Relaxed structures from a DFT study of CN on Se's site in free-standing monolayer 2H-WSe2

They can include metastable forms and reference structures, such as a clean host or a free molecule. Learned potentials proposed many of the starting structures, and made any amorphous part.

A slab (CNSe71W36, charge +2, net moment 1 μB), relaxed in r2SCAN+rVV10:
109
Lattice="19.7951 0 0 -9.8975 17.143 0 0 0 19" pbc="T T F"
Se 0 1.917 7.831
Se -3.295 7.622 7.849
Se 0 7.629 7.844
Se 3.297 7.622 7.849
Se -4.941 10.467 7.839
Se -1.649 10.486 7.846
Se 1.65 10.486 7.846
Se 4.942 10.467 7.839
Se 8.241 10.457 7.829
Se 11.555 10.456 7.829
Se -6.58 13.316 7.825
Se -3.289 13.342 7.85
Se 3.291 13.343 7.849
Se 6.581 13.315 7.825
Se 9.898 13.308 7.815
Se -8.19 16.161 7.784
Se 8.191 16.161 7.784
Se 3.258 1.928 7.902
Se 6.584 1.914 7.887
Se 9.898 1.907 7.883
Se 13.212 1.914 7.887
Se 16.538 1.928 7.902
Se 4.945 4.746 7.872
Se 14.851 4.746 7.873
Se -1.653 4.764 7.875
Se 1.654 4.764 7.874
Se 8.244 4.752 7.872
Se 11.553 4.752 7.872
Se 6.599 7.603 7.852
Se 9.898 7.597 7.85
Se 13.198 7.603 7.853
Se 0 13.345 7.857
Se -4.937 16.198 7.862
Se -1.65 16.206 7.871
Se 1.652 16.206 7.872
Se 4.938 16.199 7.863
W 9.898 17.02 9.426
W 6.593 0.004 9.543
W 9.898 0 9.545
W 13.203 0.005 9.543
W 8.245 2.86 9.549
W 11.551 2.86 9.549
W -3.31 5.733 9.532
W 0.001 5.739 9.526
W 3.311 5.733 9.531
W 6.591 5.709 9.535
W 9.898 5.705 9.534
W 13.204 5.71 9.535
W -4.948 8.569 9.514
W -1.645 8.582 9.515
W 1.645 8.582 9.515
W 4.95 8.569 9.513
W 8.251 8.565 9.511
W 11.545 8.564 9.511
W -6.595 11.42 9.499
W -3.303 11.433 9.512
W 0.001 11.434 9.516
W 3.304 11.434 9.512
W 6.596 11.42 9.499
W 9.898 11.408 9.488
W -8.239 14.268 9.477
W -4.952 14.278 9.512
W -1.648 14.295 9.528
W 1.649 14.294 9.528
W 4.953 14.277 9.512
W 8.24 14.268 9.477
W -6.609 17.138 9.518
W 6.611 17.138 9.519
W -1.589 2.894 9.569
W 1.59 2.894 9.569
W 4.924 2.856 9.559
W 14.873 2.855 9.559
C 0.001 1.436 10.615
Se 9.898 13.316 11.143
Se 3.241 1.899 11.212
Se 6.587 1.905 11.216
Se 9.898 1.904 11.215
Se 13.209 1.906 11.216
Se 16.555 1.899 11.213
N 0.001 2.517 11.174
Se -1.663 4.824 11.199
Se 1.665 4.824 11.199
Se 4.942 4.77 11.213
Se 8.244 4.768 11.208
Se 11.552 4.768 11.208
Se 14.853 4.77 11.212
Se -3.299 7.644 11.189
Se 0 7.642 11.191
Se 3.3 7.644 11.188
Se 6.601 7.626 11.186
Se 9.898 7.62 11.186
Se 13.195 7.626 11.187
Se -4.953 10.477 11.176
Se -1.653 10.487 11.181
Se 1.655 10.487 11.181
Se 4.953 10.477 11.176
Se 8.25 10.475 11.167
Se 11.547 10.475 11.167
Se -6.607 13.32 11.166
Se -3.303 13.333 11.184
Se 0 13.333 11.191
Se 3.305 13.334 11.185
Se 6.609 13.32 11.166
Se -8.25 16.151 11.155
Se -4.963 16.179 11.19
Se -1.654 16.189 11.208
Se 1.656 16.189 11.208
Se 4.964 16.18 11.19
Se 8.252 16.151 11.156

A slab (CNSe71W36, charge +1), relaxed in r2SCAN+rVV10:
109
Lattice="19.7951 0 0 -9.8975 17.143 0 0 0 19" pbc="T T F"
Se 0 1.919 7.834
Se -3.298 7.622 7.848
Se 0.001 7.631 7.845
Se 3.299 7.622 7.848
Se 9.898 7.599 7.85
Se -4.941 10.469 7.838
Se -1.647 10.485 7.845
Se 1.648 10.485 7.846
Se 4.942 10.469 7.838
Se 8.244 10.455 7.83
Se 11.552 10.455 7.83
Se -6.578 13.314 7.827
Se -3.292 13.341 7.849
Se 3.293 13.341 7.849
Se 6.579 13.314 7.827
Se 9.898 13.31 7.813
Se -8.191 16.159 7.786
Se 8.193 16.159 7.786
Se 3.26 1.927 7.904
Se 6.582 1.913 7.886
Se 9.898 1.909 7.882
Se 13.214 1.913 7.886
Se 16.536 1.927 7.904
Se 4.946 4.748 7.874
Se 14.85 4.748 7.874
Se -1.651 4.764 7.872
Se 1.653 4.764 7.872
Se 8.246 4.751 7.872
Se 11.55 4.751 7.872
Se 6.597 7.602 7.851
Se 13.199 7.602 7.851
Se 0.001 13.348 7.856
Se -4.936 16.2 7.862
Se -1.649 16.205 7.872
Se 1.65 16.205 7.872
Se 4.938 16.2 7.862
W 9.898 17.023 9.428
W 6.594 0.004 9.541
W 9.898 0.004 9.543
W 13.202 0.005 9.542
W 8.242 2.858 9.547
W 11.554 2.858 9.547
W -3.305 5.732 9.529
W 0.001 5.739 9.524
W 3.306 5.732 9.529
W 6.596 5.71 9.533
W 9.898 5.709 9.532
W 13.2 5.71 9.533
W -4.95 8.572 9.511
W -1.649 8.581 9.513
W 1.65 8.581 9.513
W 4.951 8.572 9.512
W 8.248 8.562 9.509
W 11.548 8.562 9.509
W -3.3 11.432 9.51
W 0.001 11.437 9.514
W 3.302 11.432 9.51
W 6.598 11.417 9.497
W 9.898 11.412 9.487
W 13.198 11.417 9.497
W -4.951 14.282 9.511
W -1.65 14.291 9.526
W 1.652 14.291 9.526
W 4.952 14.282 9.511
W 8.241 14.265 9.477
W 11.555 14.265 9.477
W -6.61 17.134 9.518
W 6.611 17.134 9.518
W -1.592 2.897 9.568
W 1.593 2.897 9.568
W 4.925 2.858 9.557
W 14.871 2.858 9.557
C 0 1.439 10.613
Se 9.898 13.316 11.143
Se 3.244 1.898 11.209
Se 6.586 1.905 11.214
Se 9.898 1.907 11.211
Se 13.21 1.905 11.214
Se 16.553 1.898 11.209
N 0 2.52 11.172
Se -1.662 4.825 11.198
Se 1.663 4.825 11.198
Se 4.944 4.773 11.208
Se 8.247 4.767 11.204
Se 11.55 4.767 11.204
Se 14.853 4.773 11.208
Se -3.301 7.643 11.185
Se 0.001 7.644 11.186
Se 3.302 7.643 11.185
Se 6.599 7.625 11.184
Se 9.898 7.622 11.183
Se 13.197 7.625 11.184
Se -4.952 10.478 11.173
Se -1.651 10.486 11.178
Se 1.652 10.486 11.178
Se 4.954 10.478 11.173
Se 8.252 10.472 11.164
Se 11.544 10.472 11.164
Se -6.605 13.318 11.162
Se -3.305 13.332 11.182
Se 0.001 13.335 11.188
Se 3.306 13.332 11.182
Se 6.606 13.318 11.162
Se -8.251 16.148 11.154
Se 8.252 16.148 11.154
Se -4.961 16.181 11.188
Se -1.652 16.188 11.203
Se 1.654 16.188 11.203
Se 4.962 16.181 11.188

A slab (CNSe71W36, net moment 1 μB), relaxed in r2SCAN+rVV10:
109
Lattice="19.7951 0 0 -9.8975 17.143 0 0 0 19" pbc="T T F"
Se -0.016 1.914 7.559
Se 3.316 1.9 7.618
Se 1.643 4.772 7.645
Se -8.236 16.178 7.618
Se 8.236 16.191 7.644
Se 6.605 1.905 7.665
Se 9.901 1.905 7.682
Se 13.198 1.904 7.686
Se 16.514 1.92 7.702
Se -1.654 4.738 7.703
Se 4.948 4.765 7.668
Se 8.249 4.764 7.681
Se 11.549 4.763 7.688
Se 14.85 4.76 7.687
Se -3.298 7.618 7.687
Se -0.001 7.62 7.679
Se 3.299 7.617 7.682
Se 6.598 7.621 7.685
Se 9.897 7.62 7.687
Se 13.197 7.617 7.688
Se -4.948 10.473 7.682
Se -1.647 10.474 7.684
Se 1.653 10.474 7.685
Se 4.951 10.475 7.688
Se 8.246 10.476 7.685
Se 11.546 10.474 7.682
Se -6.596 13.327 7.665
Se -3.293 13.327 7.674
Se 0.005 13.33 7.682
Se 3.302 13.331 7.685
Se 6.6 13.334 7.682
Se 9.894 13.332 7.668
Se -4.934 16.182 7.651
Se -1.641 16.188 7.674
Se 1.653 16.189 7.684
Se 4.947 16.19 7.678
W 0.015 0.036 9.254
W 3.296 0.001 9.291
W 6.598 -0.001 9.328
W 9.899 -0.001 9.345
W 16.504 -0.002 9.337
W 1.626 2.826 9.254
W 4.939 2.852 9.318
W 8.244 2.856 9.342
W 0.006 5.707 9.338
W 3.287 5.697 9.332
W 6.594 5.711 9.343
W -1.646 8.569 9.349
W 1.65 8.566 9.347
W -6.599 11.433 9.342
W -3.298 11.428 9.346
W 0.003 11.427 9.349
W 9.897 11.434 9.343
W -8.248 14.297 9.318
W -4.949 14.287 9.328
W -1.648 14.285 9.342
W 1.653 14.284 9.349
W 4.953 14.288 9.346
W 8.256 14.305 9.332
W 3.303 17.141 9.349
W -1.589 2.822 9.373
W 11.548 2.856 9.351
W 14.845 2.857 9.352
W -3.3 5.716 9.352
W 9.896 5.714 9.351
W 13.2 5.712 9.354
W -4.948 8.571 9.351
W 4.946 8.567 9.35
W 8.247 8.572 9.351
W 11.546 8.573 9.351
W 3.302 11.427 9.351
W 6.601 11.433 9.35
C 0.131 1.83 10.457
Se 3.252 1.899 10.958
Se 6.58 1.901 10.995
Se 9.891 1.904 11.011
Se 13.195 1.9 11.016
Se 16.497 1.892 11
Se 1.628 4.693 10.979
Se 4.936 4.745 10.996
Se -1.638 4.767 11
Se 8.241 4.758 11.01
Se 11.546 4.761 11.016
Se 14.852 4.759 11.022
Se -3.296 7.622 11.016
Se 0.005 7.608 11.011
Se 3.293 7.596 11.007
Se 6.595 7.613 11.013
Se 9.896 7.62 11.016
Se 13.197 7.62 11.017
Se -4.951 10.482 11.011
Se -1.649 10.476 11.013
Se 1.651 10.471 11.014
Se 4.951 10.474 11.015
Se 8.251 10.482 11.013
Se 11.547 10.485 11.01
Se -3.304 13.339 11.003
Se -0.001 13.334 11.012
Se 3.305 13.334 11.014
Se 6.614 13.35 11.007
Se -6.605 13.351 10.995
Se 9.905 13.353 10.996
Se -8.267 16.234 10.958
Se -4.966 16.2 10.98
Se -1.657 16.192 11.003
Se 1.65 16.19 11.013
Se 4.961 16.191 11.01
Se 8.296 16.243 10.979
N -0.527 2.209 11.441

A slab (CNSe71W36, net moment 1 μB), relaxed in r2SCAN+rVV10:
109
Lattice="19.7951 0 0 -9.8975 17.143 0 0 0 19" pbc="T T F"
Se 0.02 1.909 7.841
Se 1.652 4.82 7.834
Se -3.296 7.623 7.844
Se -0.001 7.65 7.844
Se 6.59 7.601 7.849
Se 9.894 7.593 7.847
Se 13.2 7.598 7.848
Se 8.24 10.449 7.826
Se 11.552 10.447 7.824
Se -4.937 10.463 7.834
Se -1.645 10.493 7.84
Se 1.649 10.496 7.841
Se 4.94 10.475 7.834
Se -6.569 13.297 7.821
Se -3.289 13.339 7.845
Se 3.293 13.346 7.845
Se 6.577 13.312 7.821
Se 9.894 13.297 7.809
Se -8.18 16.122 7.766
Se -4.926 16.189 7.844
Se 8.186 16.15 7.756
Se 3.212 1.91 7.935
Se 6.563 1.913 7.883
Se 9.892 1.909 7.879
Se 13.217 1.913 7.881
Se 16.551 1.929 7.897
Se 4.931 4.747 7.873
Se 8.237 4.748 7.872
Se 11.548 4.748 7.868
Se 14.855 4.748 7.87
Se -1.643 4.775 7.87
Se 3.3 7.635 7.851
Se 0.002 13.353 7.852
Se -1.65 16.207 7.871
Se 1.651 16.208 7.867
Se 4.942 16.203 7.86
W 9.903 16.941 9.405
W 6.586 0.001 9.536
W 9.9 0.005 9.538
W 13.202 0.006 9.535
W 8.231 2.852 9.542
W 11.553 2.856 9.542
W -3.3 5.735 9.524
W 3.292 5.743 9.53
W 6.584 5.71 9.53
W 9.896 5.704 9.527
W 13.201 5.705 9.528
W 0.014 5.761 9.523
W -4.948 8.568 9.507
W -1.652 8.595 9.509
W 1.648 8.599 9.511
W 4.952 8.584 9.509
W 8.244 8.557 9.505
W 11.546 8.557 9.504
W -3.297 11.431 9.505
W 0.002 11.444 9.511
W 3.301 11.439 9.506
W 6.596 11.417 9.492
W 9.896 11.401 9.48
W 13.2 11.405 9.491
W 11.564 14.245 9.468
W -4.944 14.28 9.505
W -1.65 14.291 9.521
W 1.652 14.297 9.521
W 4.953 14.282 9.505
W 8.232 14.272 9.467
W -6.607 17.058 9.509
W 6.626 17.132 9.509
W -1.585 2.905 9.557
W 4.913 2.861 9.554
W 14.877 2.856 9.55
W 1.56 3.033 9.577
C 0.098 1.423 10.519
N 0.01 2.505 11.085
Se 9.894 13.307 11.129
Se 3.202 1.888 11.172
Se 6.568 1.904 11.208
Se 9.893 1.907 11.204
Se 13.215 1.905 11.207
Se 16.57 1.9 11.198
Se -1.654 4.829 11.192
Se 4.931 4.77 11.204
Se 8.238 4.763 11.196
Se 11.549 4.763 11.198
Se 14.858 4.77 11.199
Se 1.655 4.889 11.244
Se -3.299 7.643 11.18
Se 6.594 7.624 11.18
Se 9.895 7.617 11.177
Se 13.197 7.62 11.177
Se -0.004 7.666 11.182
Se 3.304 7.659 11.18
Se -4.95 10.473 11.166
Se -1.65 10.494 11.175
Se 1.653 10.498 11.176
Se 4.953 10.487 11.17
Se 8.249 10.468 11.157
Se 11.543 10.466 11.157
Se -6.599 13.304 11.154
Se -3.304 13.33 11.176
Se 0.002 13.341 11.183
Se 3.308 13.339 11.177
Se 6.608 13.32 11.155
Se -8.247 16.113 11.15
Se 8.255 16.148 11.154
Se -4.953 16.17 11.194
Se -1.654 16.19 11.195
Se 1.655 16.192 11.199
Se 4.969 16.185 11.177

A slab (CNSe71W36, charge +1), relaxed in HSE06:
109
Lattice="19.7233 0 0 -9.8616 17.0809 0 0 0 19" pbc="T T F"
Se 0 1.915 7.843
Se 0 7.603 7.849
Se -4.924 10.432 7.842
Se -1.642 10.447 7.849
Se 1.642 10.447 7.849
Se 4.924 10.432 7.841
Se 8.214 10.418 7.833
Se 11.51 10.418 7.833
Se -6.555 13.267 7.831
Se 6.555 13.267 7.83
Se 9.862 13.263 7.817
Se -8.162 16.102 7.791
Se 8.163 16.102 7.791
Se 3.248 1.921 7.907
Se 6.559 1.907 7.888
Se 9.862 1.903 7.884
Se 13.165 1.907 7.888
Se 16.476 1.921 7.907
Se -1.645 4.744 7.878
Se 1.645 4.744 7.878
Se 4.928 4.732 7.876
Se 8.216 4.735 7.874
Se 11.508 4.735 7.874
Se 14.796 4.732 7.877
Se -3.287 7.594 7.852
Se 3.287 7.594 7.852
Se 6.572 7.576 7.855
Se 9.862 7.573 7.853
Se 13.151 7.576 7.855
Se -3.28 13.293 7.852
Se 0 13.3 7.859
Se 3.28 13.293 7.852
Se -4.919 16.142 7.864
Se -1.643 16.147 7.875
Se 1.644 16.147 7.875
Se 4.92 16.143 7.865
W 9.862 16.969 9.429
W 6.57 0.005 9.54
W 9.862 0.005 9.542
W 13.154 0.005 9.54
W 8.212 2.848 9.546
W 11.512 2.848 9.546
W -3.293 5.711 9.53
W 0 5.718 9.526
W 3.293 5.711 9.529
W 6.571 5.69 9.532
W 9.862 5.689 9.531
W 13.153 5.69 9.532
W -4.932 8.542 9.511
W 4.932 8.542 9.511
W 8.218 8.532 9.509
W 11.506 8.532 9.509
W -1.643 8.551 9.513
W 1.644 8.551 9.513
W -3.289 11.391 9.509
W 0 11.396 9.514
W 3.289 11.391 9.509
W 6.574 11.377 9.497
W 9.862 11.373 9.487
W 13.15 11.377 9.497
W -4.933 14.231 9.511
W -1.645 14.24 9.525
W 1.645 14.24 9.525
W 4.933 14.231 9.51
W 8.21 14.215 9.477
W 11.513 14.215 9.477
W -6.586 17.073 9.518
W 6.587 17.073 9.517
W 4.908 2.848 9.557
W 14.815 2.848 9.557
W -1.589 2.884 9.571
W 1.588 2.884 9.572
C 0 1.442 10.626
Se 9.862 13.27 11.139
Se -8.222 16.091 11.15
Se 8.223 16.091 11.149
Se 3.238 1.89 11.206
Se 6.563 1.898 11.209
Se 9.862 1.9 11.207
Se 13.16 1.898 11.209
Se 16.485 1.89 11.206
N 0 2.515 11.186
Se -1.656 4.808 11.196
Se 1.657 4.808 11.195
Se 4.926 4.757 11.204
Se 8.216 4.75 11.2
Se 11.507 4.75 11.2
Se 14.798 4.757 11.204
Se -3.29 7.616 11.181
Se 0 7.618 11.183
Se 3.29 7.615 11.181
Se 6.575 7.598 11.18
Se 9.862 7.596 11.179
Se 13.149 7.599 11.18
Se -4.935 10.441 11.169
Se -1.645 10.449 11.174
Se 1.646 10.449 11.174
Se 4.935 10.441 11.169
Se 8.222 10.436 11.16
Se 11.502 10.436 11.16
Se -6.582 13.271 11.159
Se -3.294 13.284 11.178
Se 0 13.287 11.184
Se 3.294 13.284 11.178
Se 6.582 13.271 11.158
Se -4.943 16.123 11.184
Se -1.647 16.13 11.199
Se 1.647 16.13 11.199
Se 4.944 16.123 11.184

A slab (CNSe71W36, net moment 1 μB), relaxed in HSE06:
109
Lattice="19.7233 0 0 -9.8616 17.0809 0 0 0 19" pbc="T T F"
Se -0.018 1.908 7.566
Se 3.302 1.893 7.619
Se 1.637 4.754 7.644
Se -8.206 16.121 7.619
Se -4.917 16.124 7.648
Se 8.207 16.133 7.644
Se 6.58 1.899 7.662
Se 9.864 1.899 7.677
Se 13.15 1.897 7.681
Se 16.454 1.912 7.698
Se -1.647 4.722 7.698
Se 4.93 4.748 7.665
Se 8.219 4.746 7.676
Se 11.507 4.746 7.682
Se 14.796 4.742 7.681
Se -3.286 7.591 7.681
Se 0 7.593 7.674
Se 3.287 7.589 7.677
Se 6.574 7.593 7.679
Se 9.861 7.592 7.681
Se 13.149 7.589 7.682
Se -4.93 10.436 7.677
Se -1.641 10.436 7.678
Se 1.647 10.437 7.679
Se 4.933 10.437 7.682
Se 8.216 10.438 7.679
Se 11.504 10.437 7.676
Se -6.572 13.28 7.662
Se -3.281 13.28 7.669
Se 0.005 13.282 7.677
Se 3.29 13.283 7.679
Se 6.576 13.286 7.677
Se 9.858 13.284 7.665
Se -1.636 16.129 7.669
Se 1.647 16.13 7.678
Se 4.929 16.131 7.674
W 0.014 0.036 9.253
W 3.285 0.001 9.288
W 6.574 -0.001 9.321
W 9.862 -0.001 9.336
W 16.442 -0.001 9.331
W 1.62 2.817 9.253
W 4.922 2.842 9.312
W 8.214 2.845 9.334
W 11.505 2.846 9.341
W 14.791 2.847 9.344
W -3.288 5.695 9.344
W 0.005 5.689 9.331
W 3.276 5.677 9.325
W 6.57 5.691 9.335
W 9.861 5.693 9.341
W 13.152 5.691 9.345
W -4.93 8.541 9.341
W -1.64 8.539 9.34
W 1.644 8.536 9.338
W 4.929 8.536 9.341
W 8.217 8.541 9.342
W 11.505 8.541 9.341
W -6.575 11.391 9.334
W -3.286 11.387 9.336
W 0.002 11.386 9.34
W 3.289 11.386 9.342
W 6.577 11.391 9.341
W 9.862 11.392 9.335
W -8.219 14.245 9.312
W -4.931 14.235 9.321
W -1.642 14.233 9.333
W 1.646 14.233 9.34
W 4.935 14.236 9.338
W 8.226 14.252 9.325
W 3.29 17.079 9.34
W -1.588 2.815 9.367
C 0.126 1.825 10.459
Se 3.243 1.892 10.95
Se 6.557 1.895 10.984
Se 9.856 1.897 10.998
Se 13.147 1.894 11.003
Se 16.433 1.884 10.99
Se 1.624 4.681 10.97
Se 4.919 4.729 10.985
Se 8.211 4.741 10.998
Se 11.504 4.744 11.003
Se 14.797 4.742 11.01
Se -1.633 4.754 10.99
Se -3.285 7.595 11.003
Se 0.005 7.583 10.999
Se 3.282 7.571 10.995
Se 6.572 7.586 11.001
Se 9.861 7.592 11.003
Se 13.149 7.593 11.003
Se -4.933 10.444 10.998
Se -1.643 10.439 11
Se 1.645 10.434 11.001
Se 4.933 10.437 11.003
Se 8.221 10.444 11.001
Se 11.505 10.446 10.998
Se -6.581 13.302 10.984
Se -3.292 13.29 10.992
Se -0.001 13.286 10.999
Se 3.292 13.286 11.001
Se 6.589 13.3 10.995
Se 9.869 13.303 10.985
Se -4.946 16.141 10.971
Se -1.651 16.133 10.992
Se 1.643 16.131 11
Se 4.94 16.132 10.999
Se -8.235 16.173 10.95
Se 8.263 16.181 10.97
N -0.534 2.206 11.434

A slab (CNSe71W36, charge -1, net moment 2 μB), relaxed in r2SCAN+rVV10:
109
Lattice="19.7951 0 0 -9.8975 17.143 0 0 0 19" pbc="T T F"
Se 0.001 1.904 7.384
Se 3.307 1.902 7.502
Se 6.6 1.904 7.549
Se 13.197 1.904 7.549
Se 16.49 1.902 7.502
Se -1.651 4.768 7.502
Se 1.652 4.768 7.502
Se 4.949 4.761 7.543
Se 14.847 4.761 7.543
Se -3.298 7.619 7.549
Se 0.001 7.626 7.537
Se 3.3 7.619 7.549
Se -6.597 13.333 7.549
Se 6.598 13.333 7.549
Se 9.898 13.333 7.543
Se -8.242 16.185 7.502
Se -4.942 16.187 7.537
Se 4.943 16.186 7.537
Se 8.243 16.185 7.502
Se 9.898 1.904 7.562
Se 8.249 4.761 7.562
Se 11.547 4.761 7.562
Se 6.599 7.619 7.562
Se 9.898 7.619 7.566
Se 13.198 7.619 7.562
Se -4.948 10.476 7.562
Se -1.649 10.478 7.557
Se 1.651 10.478 7.557
Se 4.95 10.476 7.562
Se 8.248 10.476 7.562
Se 11.549 10.476 7.562
Se -3.297 13.331 7.557
Se 0.001 13.333 7.56
Se 3.298 13.331 7.557
Se -1.647 16.189 7.557
Se 1.648 16.189 7.557
W 0 0.064 9.122
W -1.593 2.825 9.121
W 1.595 2.824 9.122
W 3.288 0.006 9.177
W 6.593 -0.001 9.213
W 9.898 -0.001 9.224
W 13.203 -0.001 9.213
W 16.509 0.006 9.177
W 4.93 2.852 9.196
W 8.243 2.854 9.223
W 11.554 2.854 9.223
W 14.866 2.852 9.196
W -3.285 5.699 9.196
W 0.001 5.7 9.177
W 3.286 5.699 9.196
W 6.592 5.71 9.22
W 9.898 5.712 9.228
W 13.204 5.71 9.22
W -4.943 8.567 9.223
W -1.646 8.566 9.213
W 1.647 8.566 9.213
W 4.944 8.567 9.223
W 8.247 8.572 9.228
W 11.55 8.572 9.228
W -6.598 11.435 9.223
W -3.298 11.428 9.224
W 0.001 11.427 9.223
W 3.299 11.428 9.224
W 6.6 11.435 9.223
W 9.898 11.436 9.22
W -8.253 14.304 9.197
W -4.951 14.29 9.213
W -1.65 14.286 9.223
W 1.651 14.286 9.223
W 4.952 14.29 9.213
W 8.254 14.304 9.197
C 0.001 1.904 10.36
Se 3.224 1.909 10.833
Se 16.572 1.909 10.833
Se -1.616 4.694 10.833
Se 1.617 4.693 10.833
Se -8.29 16.253 10.833
Se 8.291 16.253 10.834
Se 6.572 1.904 10.875
Se 9.898 1.904 10.887
Se 13.224 1.905 10.875
Se 4.926 4.748 10.869
Se 14.871 4.748 10.869
Se 8.241 4.758 10.888
Se 11.556 4.758 10.888
Se -3.285 7.595 10.875
Se 0.001 7.588 10.865
Se 3.287 7.595 10.875
Se 6.592 7.613 10.888
Se 9.898 7.618 10.892
Se 13.205 7.613 10.888
Se -4.948 10.476 10.887
Se -1.648 10.467 10.884
Se 1.649 10.467 10.884
Se 4.949 10.476 10.887
Se 8.249 10.484 10.888
Se 11.547 10.484 10.888
Se -3.306 13.338 10.884
Se 0.001 13.333 10.888
Se 3.307 13.338 10.885
Se -6.611 13.356 10.875
Se 6.613 13.356 10.875
Se 9.898 13.36 10.869
Se -4.975 16.205 10.865
Se -1.657 16.194 10.884
Se 1.658 16.194 10.884
Se 4.976 16.205 10.865
N 0 1.905 11.616

A slab (CNSe71W36, charge -1), relaxed in r2SCAN+rVV10:
109
Lattice="19.7951 0 0 -9.8975 17.143 0 0 0 19" pbc="T T F"
Se -0.013 1.913 7.518
Se 3.317 1.903 7.591
Se 6.605 1.902 7.642
Se 1.647 4.778 7.602
Se 4.947 4.765 7.645
Se -6.593 13.329 7.642
Se 9.894 13.334 7.646
Se -8.239 16.177 7.592
Se -4.941 16.186 7.636
Se 8.233 16.184 7.601
Se 9.899 1.904 7.664
Se 13.193 1.899 7.656
Se 16.514 1.916 7.663
Se -1.651 4.739 7.664
Se 8.249 4.762 7.661
Se 11.551 4.76 7.666
Se 14.861 4.753 7.669
Se -3.296 7.624 7.656
Se -0.002 7.621 7.656
Se 3.299 7.618 7.659
Se 6.598 7.621 7.664
Se 9.898 7.619 7.668
Se 13.2 7.617 7.666
Se -4.947 10.475 7.665
Se -1.646 10.477 7.663
Se 1.652 10.475 7.664
Se 4.951 10.475 7.67
Se 8.247 10.476 7.664
Se 11.548 10.475 7.661
Se -3.292 13.329 7.655
Se 0.004 13.331 7.664
Se 3.301 13.332 7.664
Se 6.599 13.334 7.659
Se -1.643 16.186 7.655
Se 1.65 16.187 7.663
Se 4.945 16.191 7.655
W -0.013 0.039 9.212
W 1.612 2.847 9.213
W 3.282 0.01 9.266
W 6.599 -0.001 9.309
W 13.195 0.001 9.325
W -1.58 2.816 9.329
W 4.94 2.849 9.291
W 14.843 2.832 9.321
W 8.241 2.854 9.321
W 11.552 2.852 9.328
W -3.279 5.729 9.321
W 0.014 5.694 9.305
W 3.279 5.695 9.306
W 6.594 5.711 9.321
W 9.898 5.711 9.329
W 13.203 5.71 9.328
W -4.942 8.569 9.329
W -1.651 8.571 9.325
W 1.649 8.566 9.323
W 4.945 8.564 9.329
W 8.247 8.572 9.33
W 11.55 8.572 9.329
W -6.599 11.437 9.322
W -3.296 11.431 9.326
W 0.002 11.427 9.329
W 3.3 11.428 9.331
W 6.603 11.435 9.329
W 9.898 11.434 9.321
W -8.245 14.298 9.291
W -4.948 14.285 9.309
W -1.649 14.285 9.324
W 1.652 14.284 9.329
W 4.953 14.288 9.323
W 8.254 14.313 9.306
W -0.001 17.139 9.326
W 6.623 17.14 9.304
C 0.088 1.857 10.461
Se 3.233 1.914 10.925
Se -8.29 16.244 10.924
Se 6.574 1.901 10.975
Se 9.892 1.903 10.988
Se 13.2 1.896 10.998
Se 16.52 1.892 10.969
Se -1.626 4.745 10.97
Se 1.62 4.684 10.958
Se 4.931 4.742 10.968
Se 14.868 4.749 10.98
Se 8.24 4.757 10.988
Se 11.552 4.759 10.992
Se -3.291 7.62 10.998
Se 0.004 7.596 10.98
Se 3.289 7.592 10.984
Se 6.594 7.612 10.992
Se 9.898 7.619 10.993
Se 13.202 7.616 10.992
Se -4.951 10.481 10.988
Se -1.648 10.475 10.993
Se 1.651 10.468 10.992
Se 4.952 10.474 10.992
Se 8.252 10.483 10.992
Se 11.547 10.485 10.988
Se -3.305 13.34 10.986
Se -0.001 13.334 10.992
Se 3.306 13.336 10.992
Se -6.607 13.356 10.976
Se 6.616 13.356 10.984
Se 9.905 13.359 10.968
Se -4.978 16.207 10.954
Se -1.659 16.192 10.986
Se 1.651 16.189 10.992
Se 4.97 16.198 10.979
Se 8.3 16.255 10.959
N -0.526 2.209 11.482
